Relaxed point defects in HgZn2Te3 (Imm2)

Each is one defect in a periodic cell, named by the atoms that it adds and removes. Nearby atoms may have rearranged, and its site needn't be the most stable one. Unless it was free, the lattice is the bulk crystal's, which may come from another functional.

One Te vacancy (Hg8Te23Zn16, charge +2), relaxed in r2SCAN+rVV10:
47
Lattice="8.7749 0 -6.2453 -8.7749 0 -6.2453 0 13.1852 0" pbc="T T T"
Te -2.169 0 -10.757
Te 2.168 0 -10.759
Hg -2.62 6.594 -9.745
Hg 2.616 6.592 -9.748
Zn -2.239 2.186 -9.321
Zn 2.237 2.184 -9.32
Zn -2.238 11 -9.321
Zn 2.237 11.001 -9.32
Te -4.4 2.284 -7.862
Te -0.001 2.306 -7.911
Te 4.397 2.284 -7.861
Te -4.4 10.9 -7.863
Te -0.001 10.88 -7.912
Te 4.399 10.901 -7.863
Te -4.332 6.593 -7.587
Te 4.327 6.592 -7.588
Zn -4.392 4.314 -6.257
Zn 4.388 4.315 -6.255
Zn -4.391 8.871 -6.256
Zn 4.39 8.871 -6.258
Hg -4.398 -0.001 -6.234
Hg 0 0.001 -6.241
Hg 4.397 0 -6.233
Zn 8.774 4.342 -6.244
Zn 8.774 8.842 -6.245
Zn -0.001 3.854 -5.883
Zn -0.001 9.331 -5.884
Te -6.588 4.198 -4.761
Te 6.586 4.2 -4.761
Te -6.588 8.987 -4.762
Te 6.586 8.986 -4.762
Te -2.24 4.296 -4.707
Te 2.237 4.295 -4.705
Te -2.24 8.888 -4.707
Te 2.239 8.888 -4.708
Te -2.198 0 -4.507
Te 2.197 0 -4.507
Zn -2.197 2.206 -3.095
Zn 2.191 2.205 -3.093
Hg -2.184 6.592 -3.07
Hg 2.18 6.593 -3.072
Zn -2.194 10.979 -3.095
Zn 2.193 10.979 -3.096
Te -0.003 2.314 -1.635
Te 0 10.871 -1.635
Te -0.001 6.592 -1.335
Hg 0 0 -0.058

One Te vacancy (Hg8Te23Zn16, charge -2), relaxed in r2SCAN+rVV10:
47
Lattice="8.7749 0 -6.2453 -8.7749 0 -6.2453 0 13.1852 0" pbc="T T T"
Zn -0.002 4.396 -12.398
Zn 0.001 8.789 -12.399
Te -2.236 0.015 -10.804
Te -2.118 4.563 -10.848
Te 2.117 8.624 -10.85
Te 2.234 13.175 -10.804
Zn -2.192 2.334 -9.51
Zn 2.242 2.306 -9.499
Zn -2.24 10.88 -9.507
Zn 2.194 10.853 -9.512
Hg 1.207 5.746 -8.184
Hg -1.216 7.433 -8.177
Te 0.024 2.226 -7.976
Te -0.025 10.962 -7.98
Te -4.352 2.364 -7.889
Te 4.432 2.406 -7.925
Te -4.43 10.777 -7.929
Te 4.351 10.821 -7.888
Te -4.208 6.626 -7.777
Te 4.2 6.557 -7.775
Hg 4.4 0.029 -6.419
Hg -4.403 13.152 -6.422
Hg 0.001 -0.001 -6.27
Zn 0.146 4.251 -6.325
Zn -4.432 4.489 -6.269
Zn 4.431 8.694 -6.269
Zn -0.155 8.942 -6.327
Zn 4.587 4.474 -6.212
Zn -4.587 8.71 -6.214
Te -2.098 4.365 -4.89
Te 2.093 8.823 -4.895
Te 2.29 4.231 -4.767
Te -2.294 8.952 -4.764
Te -6.56 4.475 -4.706
Te 6.558 8.708 -4.708
Te -2.23 0.011 -4.544
Te 2.227 13.173 -4.539
Zn -2.156 2.296 -3.207
Zn 2.154 10.885 -3.206
Zn 2.209 2.21 -3.093
Hg -2.254 6.616 -3.122
Hg 2.251 6.57 -3.132
Zn -2.211 10.978 -3.094
Te -0.002 2.361 -1.63
Te 0 10.825 -1.631
Te 0.002 6.593 -1.433
Hg -0.001 0 -0.063

One Te vacancy (Hg8Te23Zn16, charge +1, atomic moments summing to 0.6 μB), relaxed in r2SCAN+rVV10:
47
Lattice="8.7749 0 -6.2453 -8.7749 0 -6.2453 0 13.1852 0" pbc="T T T"
Te -2.196 0 -10.741
Te 2.194 0 -10.741
Hg -1.505 6.593 -9.472
Hg 1.505 6.592 -9.472
Zn -2.247 2.233 -9.36
Zn 2.246 2.232 -9.36
Zn -2.248 10.953 -9.36
Zn 2.246 10.953 -9.36
Te -0.001 2.313 -7.921
Te -0.001 10.873 -7.921
Te -4.399 2.337 -7.84
Te 4.396 2.337 -7.839
Te -4.077 6.593 -7.767
Te 4.075 6.592 -7.767
Te -4.399 10.848 -7.84
Te 4.396 10.847 -7.839
Hg -4.413 0 -6.292
Hg 4.41 0 -6.292
Zn -4.393 4.466 -6.277
Zn 4.391 4.466 -6.276
Zn -4.394 8.719 -6.276
Zn 4.39 8.718 -6.276
Hg -0.002 0 -6.243
Zn -0.001 3.879 -5.89
Zn -0.001 9.306 -5.89
Te -6.595 4.275 -4.764
Te 6.592 4.276 -4.764
Te -6.595 8.91 -4.763
Te 6.592 8.909 -4.764
Te -2.241 4.315 -4.702
Te 2.239 4.315 -4.702
Te -2.241 8.87 -4.702
Te 2.239 8.87 -4.702
Te -2.223 0 -4.523
Te 2.22 0 -4.523
Zn -2.216 2.208 -3.103
Zn 2.213 2.209 -3.104
Zn -2.216 10.977 -3.103
Zn 2.214 10.976 -3.104
Hg -2.274 6.593 -2.992
Hg 2.273 6.593 -2.992
Te -0.001 2.292 -1.659
Te -0.001 10.892 -1.659
Te -0.001 6.593 -1.337
Hg -0.002 0 -0.026
Zn -0.002 4.304 -0.006
Zn -0.001 8.881 -0.006

One Te vacancy (Hg8Te23Zn16, charge -1, atomic moments summing to 0.6 μB), relaxed in r2SCAN+rVV10:
47
Lattice="8.7749 0 -6.2453 -8.7749 0 -6.2453 0 13.1852 0" pbc="T T T"
Zn -0.009 4.39 -12.396
Zn 0.007 8.796 -12.396
Te -2.234 0.036 -10.797
Te -2.121 4.575 -10.838
Te 2.119 8.608 -10.838
Te 2.232 13.149 -10.796
Zn -2.21 2.349 -9.496
Zn 2.256 2.259 -9.481
Zn 2.208 10.834 -9.498
Zn -2.256 10.927 -9.481
Hg 1.278 5.938 -8.321
Hg -1.282 7.246 -8.319
Te 0.024 2.242 -7.988
Te -0.025 10.944 -7.988
Te -4.373 2.384 -7.883
Te 4.438 2.402 -7.914
Te -4.44 10.784 -7.916
Te 4.37 10.8 -7.884
Te -4.21 6.632 -7.748
Te 4.206 6.554 -7.748
Hg 4.421 0.016 -6.427
Zn -0.17 8.931 -6.35
Hg -4.422 13.168 -6.426
Zn 0.168 4.253 -6.35
Hg 0 0 -6.242
Zn -4.404 4.485 -6.24
Zn 4.583 4.459 -6.2
Zn -4.585 8.727 -6.201
Zn 4.403 8.7 -6.24
Te -2.08 4.34 -4.888
Te 2.078 8.844 -4.887
Te 2.283 4.276 -4.781
Te -2.285 8.908 -4.781
Te -6.572 4.445 -4.679
Te 6.571 8.741 -4.679
Te 2.243 0.006 -4.549
Te -2.243 13.179 -4.549
Zn -2.154 2.271 -3.197
Zn 2.152 10.914 -3.198
Zn 2.191 2.23 -3.101
Hg -2.237 6.581 -3.137
Hg 2.233 6.604 -3.136
Zn -2.193 10.954 -3.101
Te -0.006 2.357 -1.622
Te 0.004 10.829 -1.622
Te -0.003 6.593 -1.416
Hg -0.001 0 -0.056

One Te vacancy (Hg8Te23Zn16, charge -3, atomic moments summing to 0.5 μB), relaxed in r2SCAN+rVV10:
47
Lattice="8.7749 0 -6.2453 -8.7749 0 -6.2453 0 13.1852 0" pbc="T T T"
Zn -0.013 4.41 -12.39
Zn 0.009 8.774 -12.391
Te -2.164 4.547 -10.871
Te 2.183 4.515 -10.913
Te 2.161 8.639 -10.874
Te -2.185 8.668 -10.911
Te -2.236 -0.001 -10.803
Te 2.236 0 -10.804
Zn -2.207 2.331 -9.516
Zn 2.211 2.328 -9.507
Zn -2.213 10.857 -9.506
Zn 2.206 10.854 -9.516
Te -0.002 2.28 -7.995
Te 0.002 10.905 -7.996
Te -4.373 2.367 -7.898
Te 4.397 2.393 -7.919
Hg 1.358 6.081 -7.927
Hg -1.353 7.094 -7.916
Te -4.401 10.791 -7.92
Te 4.37 10.819 -7.896
Te -4.253 6.591 -7.784
Te 4.255 6.594 -7.783
Zn 0.011 4.401 -6.48
Zn -0.013 8.785 -6.479
Hg -0.001 0 -6.382
Hg 4.37 0.018 -6.395
Hg -4.373 13.168 -6.398
Zn -4.481 4.473 -6.237
Zn 4.519 4.475 -6.217
Zn -4.52 8.71 -6.217
Zn 4.479 8.711 -6.235
Te -2.141 4.335 -4.88
Te 2.137 8.848 -4.879
Te 2.195 4.214 -4.828
Te -2.198 8.976 -4.827
Te -2.185 0.025 -4.542
Te 2.18 13.163 -4.54
Zn -2.179 2.299 -3.182
Hg 2.223 6.527 -3.163
Hg -2.226 6.659 -3.169
Zn 2.175 10.887 -3.183
Zn 2.198 2.224 -3.122
Zn -2.202 10.966 -3.121
Te -0.005 2.369 -1.626
Te 0.001 10.816 -1.625
Te -0.004 6.592 -1.439
Hg 0 0 -0.07

One Zn vacancy (Hg8Te24Zn15, charge -2), relaxed in r2SCAN+rVV10:
47
Lattice="8.7749 0 -6.2453 -8.7749 0 -6.2453 0 13.1852 0" pbc="T T T"
Te -2.152 0.016 -10.744
Te 2.152 0.015 -10.743
Zn -2.246 2.312 -9.387
Zn 2.246 2.311 -9.385
Hg -2.244 6.449 -9.442
Hg 2.239 6.445 -9.445
Zn -2.195 10.964 -9.364
Zn 2.192 10.964 -9.363
Te 0.001 2.342 -7.891
Te -4.41 2.353 -7.852
Te 4.411 2.356 -7.85
Te -0.001 10.871 -7.85
Te 4.386 10.867 -7.853
Te -4.388 10.865 -7.85
Te 0 6.598 -7.656
Te -4.398 6.569 -7.62
Te 4.396 6.572 -7.624
Hg -4.424 0.036 -6.263
Hg 0.001 0.046 -6.279
Hg 4.425 0.038 -6.266
Zn 0 4.384 -6.226
Zn -4.41 8.785 -6.217
Zn 0.001 8.795 -6.228
Zn 4.407 8.787 -6.222
Zn -4.443 4.371 -6.112
Zn 4.443 4.377 -6.113
Te -6.711 4.244 -4.842
Te 6.711 4.246 -4.842
Te -2.186 4.29 -4.726
Te 2.187 4.288 -4.725
Te -6.599 8.884 -4.722
Te -2.197 8.895 -4.732
Te 2.197 8.896 -4.731
Te 6.596 8.884 -4.724
Te -2.195 0.026 -4.491
Te 2.198 0.026 -4.493
Hg -2.054 6.606 -3.058
Hg 2.053 6.603 -3.058
Zn -2.185 10.966 -3.108
Zn 2.185 10.968 -3.107
Zn 2.085 2.248 -3.037
Zn -2.085 2.25 -3.039
Te 0 10.866 -1.598
Te -0.001 2.549 -1.505
Te -0.002 6.391 -1.226
Hg 0 0.141 -0.174
Zn -0.001 8.72 -0.06

One interstitial Te atom (Hg8Te25Zn16, charge -2), loosely relaxed in r2SCAN+rVV10:
49
Lattice="8.7749 0 -6.2453 -8.7749 0 -6.2453 0 13.1852 0" pbc="T T T"
Zn -0.06 8.763 -12.438
Zn -0.073 4.473 -12.35
Te 2.2 0.028 -10.824
Te -2.209 0.004 -10.726
Hg 2.193 6.597 -9.519
Zn -2.487 10.88 -9.501
Zn -2.184 2.269 -9.357
Zn 2.211 10.982 -9.431
Zn 2.188 2.186 -9.288
Hg -2.173 6.682 -9.262
Te -0.282 10.347 -8.389
Te 4.687 10.384 -8.37
Te -0.028 2.275 -7.871
Te 4.403 2.294 -7.873
Te -4.434 10.826 -7.793
Te -4.256 2.46 -7.715
Te 0.094 6.434 -7.636
Te 4.293 6.445 -7.64
Te -4.455 6.592 -7.644
Te 2.148 11.934 -6.985
Zn 0.041 8.749 -6.421
Zn 4.342 8.761 -6.427
Hg -4.364 0.03 -6.325
Zn 0.053 4.263 -6.189
Zn 4.333 4.276 -6.187
Zn -4.327 8.757 -6.192
Zn -4.312 4.476 -6.099
Hg 4.379 13.149 -6.114
Hg 0.052 0.067 -5.954
Te -2.034 8.789 -4.872
Te 6.418 8.803 -4.874
Te 2.192 9.152 -4.868
Te -6.578 8.893 -4.835
Te -6.582 4.212 -4.744
Te -2.125 4.352 -4.674
Te 6.514 4.355 -4.677
Te 2.192 4.294 -4.621
Te -2.211 0.004 -4.459
Te 2.242 0.361 -3.874
Hg 2.195 6.857 -3.364
Zn -1.884 10.863 -3.269
Zn -2.214 2.273 -3.101
Hg -2.209 6.674 -3.011
Zn 2.197 11.127 -3.027
Zn 2.181 2.545 -2.639
Te 0.055 10.832 -1.552
Te -0.141 2.445 -1.465
Te 0.071 6.593 -1.395
Hg -0.028 0.019 -0.052

One interstitial Te atom (Hg8Te25Zn16, charge -1, atomic moments summing to 0.6 μB), loosely relaxed in r2SCAN+rVV10:
49
Lattice="8.7749 0 -6.2453 -8.7749 0 -6.2453 0 13.1852 0" pbc="T T T"
Zn -0.047 4.42 -12.427
Zn -0.008 8.816 -12.393
Te 2.197 0.032 -10.806
Hg 2.205 6.594 -9.483
Zn -2.435 11.028 -9.512
Zn -2.208 2.22 -9.39
Zn 2.525 11.01 -9.427
Zn 2.193 2.217 -9.328
Hg -2.108 6.647 -9.338
Te -0.314 10.087 -8.467
Te 4.801 10.69 -8.057
Te -0.031 2.296 -7.904
Te 4.355 2.337 -7.838
Te -4.272 2.459 -7.752
Te -4.388 10.862 -7.817
Te 4.348 6.494 -7.655
Te 0.094 6.404 -7.606
Te -4.357 6.586 -7.635
Te 1.607 11.744 -7.063
Hg -4.434 0.059 -6.357
Zn 4.336 8.762 -6.381
Hg 4.135 13.052 -6.423
Zn -0.015 8.677 -6.301
Zn 0.038 4.249 -6.18
Zn 4.345 4.334 -6.153
Zn -4.317 8.777 -6.237
Hg 8.688 13.178 -6.222
Zn -4.315 4.464 -6.098
Hg 0.001 0.403 -5.795
Te -6.587 4.246 -4.758
Te -2.103 8.826 -4.785
Te 6.449 8.845 -4.849
Te -6.487 8.92 -4.778
Te 2.187 9.046 -4.815
Te -2.134 4.311 -4.655
Te 6.557 4.321 -4.71
Te 6.409 0.047 -4.609
Te 2.188 4.313 -4.635
Te -2.297 0.014 -4.427
Te 2.308 0.272 -4.066
Hg 2.257 6.801 -3.231
Zn -1.852 10.89 -3.227
Zn 2.246 11.059 -3.068
Zn -2.234 2.256 -3.036
Hg -2.128 6.629 -3.016
Zn 2.218 2.475 -2.772
Te 0.126 10.854 -1.555
Te -0.071 2.364 -1.515
Te 0.103 6.626 -1.341

One interstitial Hg atom (Hg9Te24Zn16, charge +2), relaxed in r2SCAN+rVV10:
49
Lattice="8.7749 0 -6.2453 -8.7749 0 -6.2453 0 13.1852 0" pbc="T T T"
Zn 0.047 4.416 -12.366
Zn 0.048 8.713 -12.37
Te 2.192 4.269 -10.875
Te 2.189 8.867 -10.875
Te -2.144 13.15 -10.707
Te 1.774 13.163 -10.578
Zn -2.142 2.26 -9.401
Hg -2.222 6.569 -9.389
Zn -2.138 10.856 -9.398
Hg 2.178 6.569 -9.268
Zn 2.142 2.26 -9.22
Zn 2.139 10.878 -9.226
Te -4.388 2.59 -7.937
Te -4.388 10.519 -7.944
Te 4.386 2.252 -7.812
Te -0.061 2.408 -7.79
Te -0.056 10.72 -7.792
Te 4.387 10.879 -7.822
Te -4.389 6.573 -7.584
Te -0.067 6.565 -7.599
Te 4.387 6.567 -7.584
Hg -4.39 13.143 -7.55
Hg 0.168 13.157 -6.548
Zn 4.386 4.341 -6.231
Zn 4.387 8.793 -6.235
Hg 4.386 13.151 -6.159
Zn -0.05 4.417 -6.12
Zn -0.05 8.711 -6.124
Zn -4.389 4.456 -6.017
Zn -4.388 8.684 -6.002
Te 2.189 4.285 -4.766
Te 6.583 4.286 -4.765
Te 2.189 8.843 -4.773
Te 6.584 8.843 -4.772
Te -2.196 4.268 -4.63
Te -2.191 8.868 -4.629
Hg -4.387 13.177 -4.596
Te 2.141 13.151 -4.462
Te -1.775 13.163 -4.331
Zn 2.139 2.261 -3.155
Zn 2.136 10.856 -3.152
Hg 2.219 6.57 -3.145
Zn -2.144 2.26 -2.973
Hg -2.181 6.569 -3.022
Zn -2.139 10.879 -2.98
Te 0.058 2.405 -1.543
Te 0.055 10.724 -1.545
Te 0.064 6.565 -1.353
Hg -0.171 13.157 -0.3

One interstitial Hg atom (Hg9Te24Zn16, charge +1, atomic moments summing to 0.6 μB), relaxed in r2SCAN+rVV10:
49
Lattice="8.7749 0 -6.2453 -8.7749 0 -6.2453 0 13.1852 0" pbc="T T T"
Zn 0.087 4.425 -12.392
Zn 0.09 8.705 -12.396
Te 2.217 4.242 -10.877
Te 2.213 8.889 -10.874
Te -2.14 13.156 -10.745
Te 1.769 13.163 -10.4
Zn -2.118 2.258 -9.443
Hg -2.259 6.566 -9.386
Zn -2.118 10.866 -9.446
Hg 2.204 6.565 -9.294
Zn 2.135 2.281 -9.153
Zn 2.136 10.858 -9.162
Te -4.388 2.641 -8.106
Te -4.388 10.477 -8.111
Te 4.387 2.277 -7.781
Te -0.094 2.388 -7.767
Te -0.092 10.745 -7.773
Te 4.386 10.853 -7.781
Te -0.068 6.565 -7.634
Te 4.386 6.565 -7.561
Te -4.389 6.573 -7.545
Hg -4.388 13.15 -7.479
Hg 0.007 13.159 -6.425
Zn 4.386 4.34 -6.185
Zn -0.094 8.705 -6.152
Zn 4.385 8.787 -6.183
Hg 4.387 13.159 -6.166
Zn -4.389 4.356 -6.102
Zn -0.09 4.425 -6.146
Zn -4.389 8.784 -6.09
Te 2.148 4.302 -4.788
Te 6.624 4.302 -4.788
Te 2.143 8.824 -4.793
Te 6.628 8.824 -4.792
Hg -4.388 13.156 -4.758
Te -2.22 4.241 -4.631
Te -2.217 8.888 -4.63
Te 2.139 13.155 -4.499
Te -1.77 13.162 -4.155
Zn 2.117 2.258 -3.197
Zn 2.116 10.866 -3.199
Hg 2.256 6.567 -3.141
Hg -2.206 6.565 -3.049
Zn -2.135 2.28 -2.908
Zn -2.138 10.857 -2.916
Te 0.093 2.388 -1.521
Te 0.089 10.744 -1.527
Te 0.065 6.565 -1.388
Hg -0.008 13.158 -0.18

One interstitial Zn atom (Hg8Te24Zn17, charge +2), relaxed in r2SCAN+rVV10:
49
Lattice="8.7749 0 -6.2453 -8.7749 0 -6.2453 0 13.1852 0" pbc="T T T"
Zn 0.003 8.747 -12.451
Zn 0.01 4.392 -12.433
Te 2.13 13.161 -10.777
Te -2.118 13.158 -10.724
Zn -2.205 2.218 -9.354
Zn 2.139 2.262 -9.365
Hg -2.207 6.562 -9.406
Hg 2.146 6.571 -9.393
Zn -2.208 10.909 -9.359
Zn 2.14 10.871 -9.371
Te -4.388 2.332 -7.876
Te -0.024 2.371 -7.867
Te -4.388 10.792 -7.878
Te -0.025 10.768 -7.875
Te 4.384 10.836 -7.852
Te 4.385 2.295 -7.85
Te 4.385 6.56 -7.689
Te -4.388 6.563 -7.65
Te -0.023 6.564 -7.641
Hg 0.248 13.159 -6.551
Hg -4.387 13.154 -6.437
Zn -4.388 4.374 -6.228
Zn -0.011 4.392 -6.189
Zn -4.388 8.75 -6.225
Zn -0.005 8.747 -6.206
Zn 4.386 8.662 -6.154
Zn 4.387 4.459 -6.148
Hg 4.386 13.163 -6.092
Te -6.566 4.273 -4.751
Te -2.21 4.272 -4.751
Te -6.573 8.862 -4.759
Te -2.203 8.863 -4.759
Te 2.188 8.878 -4.751
Te 6.585 8.88 -4.752
Te 2.186 4.246 -4.747
Te 6.587 4.246 -4.747
Te -2.133 13.159 -4.529
Te 2.116 13.157 -4.479
Hg 2.207 6.56 -3.158
Zn 2.204 2.218 -3.109
Zn -2.142 2.262 -3.117
Hg -2.148 6.572 -3.147
Zn -2.144 10.869 -3.123
Zn 2.206 10.909 -3.113
Zn -4.39 13.145 -3.138
Te 0.023 2.371 -1.622
Te 0.023 10.768 -1.63
Te 0.023 6.564 -1.395
Hg -0.253 13.159 -0.308

Te in place of one Zn atom (Hg8Te25Zn15, charge +2), relaxed in r2SCAN+rVV10:
48
Lattice="8.7749 0 -6.2453 -8.7749 0 -6.2453 0 13.1852 0" pbc="T T T"
Te -0.002 4.335 -12.44
Zn 0 8.884 -12.386
Hg 0.001 13.072 -12.41
Te -2.222 13.175 -10.747
Te 2.225 13.175 -10.748
Zn -2.19 2.135 -9.289
Zn 2.193 2.132 -9.284
Hg -2.201 6.748 -9.304
Hg 2.198 6.739 -9.313
Zn -2.178 10.98 -9.31
Zn 2.179 10.98 -9.31
Te 0 2.313 -7.865
Te -4.39 10.854 -7.882
Te 4.389 10.851 -7.879
Te -4.372 2.279 -7.825
Te 4.375 2.277 -7.823
Te 0 10.865 -7.849
Te -4.412 6.618 -7.584
Te -0.001 6.584 -7.605
Te 4.406 6.617 -7.584
Zn -4.276 4.366 -6.286
Zn 4.275 4.365 -6.287
Hg -4.371 13.118 -6.272
Hg 4.372 13.116 -6.268
Hg -0.001 13.18 -6.296
Zn 0 4.349 -6.24
Zn -0.001 8.817 -6.226
Zn -4.388 8.857 -6.212
Zn 4.384 8.855 -6.209
Te -2.19 8.94 -4.753
Te 2.187 8.937 -4.751
Te -2.157 4.259 -4.74
Te 2.157 4.257 -4.739
Te -6.571 8.952 -4.733
Te 6.569 8.953 -4.733
Te -6.28 4.297 -4.532
Te 6.281 4.304 -4.532
Te -2.182 13.172 -4.52
Te 2.18 13.173 -4.52
Hg -2.352 6.605 -3.257
Hg 2.341 6.601 -3.251
Zn -2.328 2.196 -3.164
Zn 2.328 2.196 -3.161
Zn -2.199 10.971 -3.099
Zn 2.197 10.971 -3.102
Te 0 2.084 -1.81
Te 0 10.846 -1.631
Te -0.006 6.756 -1.526

Te in place of one Zn atom (Hg8Te25Zn15, charge +3, atomic moments summing to 0.6 μB), relaxed in r2SCAN+rVV10:
48
Lattice="8.7749 0 -6.2453 -8.7749 0 -6.2453 0 13.1852 0" pbc="T T T"
Te -0.001 4.338 -12.444
Hg 0.001 13.039 -12.405
Zn -0.001 8.893 -12.344
Te -2.235 13.169 -10.766
Te 2.236 13.169 -10.766
Zn -2.164 2.119 -9.3
Zn 2.164 2.118 -9.299
Hg -2.19 6.764 -9.302
Hg 2.187 6.76 -9.307
Zn -2.18 10.978 -9.314
Zn 2.179 10.977 -9.314
Te 0 2.307 -7.854
Te -4.377 10.856 -7.872
Te 0 10.861 -7.862
Te 4.375 10.855 -7.87
Te -4.359 2.287 -7.841
Te 4.359 2.287 -7.84
Te -4.409 6.624 -7.595
Te 0 6.585 -7.602
Te 4.405 6.625 -7.596
Zn -4.273 4.373 -6.308
Zn 4.273 4.374 -6.308
Hg -4.345 13.123 -6.275
Hg 4.345 13.122 -6.273
Hg -0.001 13.158 -6.302
Zn 0 4.353 -6.248
Zn -0.001 8.826 -6.229
Zn -4.362 8.859 -6.204
Zn 4.358 8.858 -6.202
Te -2.164 4.261 -4.733
Te 2.164 4.262 -4.734
Te -2.175 8.946 -4.741
Te 2.172 8.945 -4.739
Te -6.552 8.95 -4.737
Te 6.549 8.951 -4.736
Te -6.317 4.299 -4.557
Te 6.317 4.301 -4.555
Te -2.163 13.168 -4.502
Te 2.161 13.17 -4.503
Hg -2.353 6.613 -3.261
Hg 2.349 6.611 -3.258
Zn -2.336 2.197 -3.163
Zn 2.335 2.198 -3.164
Zn -2.211 10.969 -3.08
Zn 2.209 10.97 -3.082
Te 0 2.093 -1.779
Te 0 10.817 -1.635
Te -0.001 6.731 -1.482

Te in place of one Zn atom (Hg8Te25Zn15, charge +1, atomic moments summing to 0.6 μB), relaxed in r2SCAN+rVV10:
48
Lattice="8.7749 0 -6.2453 -8.7749 0 -6.2453 0 13.1852 0" pbc="T T T"
Zn 0.011 8.88 -12.386
Hg 0.016 13.126 -12.374
Te 2.188 8.919 -10.925
Te -2.22 0.007 -10.724
Te 2.224 0.001 -10.688
Te -2.535 4.331 -10.602
Hg 2.265 6.576 -9.372
Zn 2.256 2.226 -9.3
Zn -2.167 10.978 -9.319
Zn 2.188 10.967 -9.297
Zn -2.164 2.134 -9.224
Hg -2.182 6.784 -9.205
Te -4.395 10.837 -7.894
Te 4.413 10.844 -7.88
Te -4.362 2.27 -7.78
Te 0.05 2.315 -7.843
Te 4.444 2.319 -7.819
Te 0.005 10.87 -7.839
Te 0.066 6.593 -7.598
Te 4.44 6.581 -7.574
Te -4.417 6.603 -7.526
Te 8.283 4.374 -6.56
Hg 0.001 0.005 -6.269
Hg -4.437 13.096 -6.278
Hg 4.411 13.14 -6.312
Zn -4.376 4.341 -6.184
Zn -0.044 4.363 -6.23
Zn 4.332 4.356 -6.179
Zn 0.004 8.815 -6.225
Zn 4.397 8.836 -6.221
Zn -4.44 8.861 -6.193
Te 2.202 8.942 -4.759
Te -2.205 8.963 -4.785
Te 2.133 4.243 -4.745
Te -6.505 4.26 -4.671
Te -2.188 4.273 -4.722
Te 6.575 8.935 -4.722
Te -2.219 13.149 -4.553
Te 2.228 13.157 -4.549
Hg 2.442 6.585 -3.289
Zn -2.249 2.173 -3.177
Zn 2.396 2.182 -3.178
Hg -2.296 6.649 -3.247
Zn -2.174 10.969 -3.099
Zn 2.19 10.972 -3.1
Te 0.075 2.003 -1.881
Te 0.075 6.868 -1.633
Te 0.007 10.883 -1.599

Hg in place of one Te atom (Hg9Te23Zn16, charge -2), relaxed in r2SCAN+rVV10:
48
Lattice="8.7749 0 -6.2453 -8.7749 0 -6.2453 0 13.1852 0" pbc="T T T"
Zn 0.021 8.8 -12.285
Te -2.141 8.609 -10.763
Te -2.254 13.031 -10.815
Te 2.22 13.107 -10.806
Te 2.147 8.62 -10.739
Zn -2.201 2.073 -9.453
Zn 2.161 2.189 -9.5
Zn -2.214 10.799 -9.37
Zn 2.207 10.843 -9.409
Hg -2.041 5.665 -8.812
Hg 1.801 5.607 -8.256
Te -0.022 2.209 -7.964
Te 4.358 2.429 -7.974
Te -4.347 2.407 -7.879
Te 0.006 11.127 -7.896
Te -4.374 10.867 -7.785
Te 4.353 10.853 -7.788
Te 4.436 6.676 -7.676
Te -4.51 6.681 -7.648
Hg -0.292 7.416 -7.534
Zn -0.323 4.643 -7.07
Hg 4.362 0.115 -6.399
Hg -4.363 0.084 -6.326
Zn -8.74 4.391 -6.261
Zn -4.433 4.489 -6.195
Zn 4.333 4.47 -6.234
Hg 0.016 0.111 -6.128
Zn -4.558 8.826 -6.099
Zn 4.537 8.793 -6.105
Zn 0.042 9.352 -6.032
Te 6.551 4.085 -4.913
Te 2.082 4.272 -4.864
Te -2.092 4.381 -4.911
Te -6.6 4.338 -4.738
Te -2.239 9.045 -4.715
Te 2.247 8.978 -4.689
Te 2.259 0.034 -4.46
Te -2.223 0.039 -4.447
Zn -2.168 2.353 -3.187
Hg 2.12 6.514 -3.223
Hg -2.159 6.633 -3.211
Zn 2.25 2.329 -3.143
Zn -2.233 11 -2.986
Zn 2.226 10.991 -3.016
Te 0.025 2.342 -1.67
Te 0.001 10.816 -1.554
Te -0.021 6.641 -1.383
Hg -0.012 0.022 -0.052

Hg in place of one Te atom (Hg9Te23Zn16, charge -4), relaxed in r2SCAN+rVV10:
48
Lattice="8.7749 0 -6.2453 -8.7749 0 -6.2453 0 13.1852 0" pbc="T T T"
Zn 0.001 8.796 -12.467
Hg 0.002 0.015 -12.43
Zn 0.002 4.375 -12.432
Te -2.261 13.176 -10.753
Te 2.265 13.176 -10.751
Hg -2.044 6.497 -9.425
Hg 2.045 6.496 -9.425
Zn -2.214 2.207 -9.259
Zn 2.22 2.208 -9.26
Zn -2.07 10.989 -9.284
Zn 2.072 10.988 -9.282
Hg 0.004 3.094 -8.612
Te -4.331 10.83 -7.851
Te -4.39 2.243 -7.787
Te 4.395 2.244 -7.786
Te 4.333 10.83 -7.85
Te 0 11.128 -7.679
Te -4.251 6.659 -7.595
Te 4.252 6.658 -7.595
Te 0 6.265 -7.497
Hg -0.012 0.919 -6.874
Zn 0.002 8.738 -6.611
Zn -4.271 4.399 -6.29
Zn 4.278 4.399 -6.286
Zn 0.002 3.609 -6.122
Zn -4.333 8.847 -6.116
Zn 4.334 8.846 -6.116
Hg -4.217 13.1 -6.128
Hg 4.22 13.102 -6.13
Te -6.455 4.258 -4.873
Te 6.461 4.257 -4.872
Te -6.604 8.924 -4.703
Te -2.103 8.907 -4.721
Te 2.105 8.908 -4.719
Te 6.605 8.923 -4.704
Te -2.201 4.225 -4.638
Te 2.205 4.223 -4.64
Te -1.994 13.14 -4.466
Te 1.993 13.144 -4.473
Hg -2.302 6.573 -3.12
Hg 2.303 6.572 -3.121
Zn -2.233 10.969 -3.069
Zn 2.235 10.977 -3.072
Zn -2.237 2.125 -3.026
Zn 2.242 2.123 -3.027
Te 0.003 2.315 -1.58
Te 0.002 10.865 -1.573
Te 0 6.59 -1.398
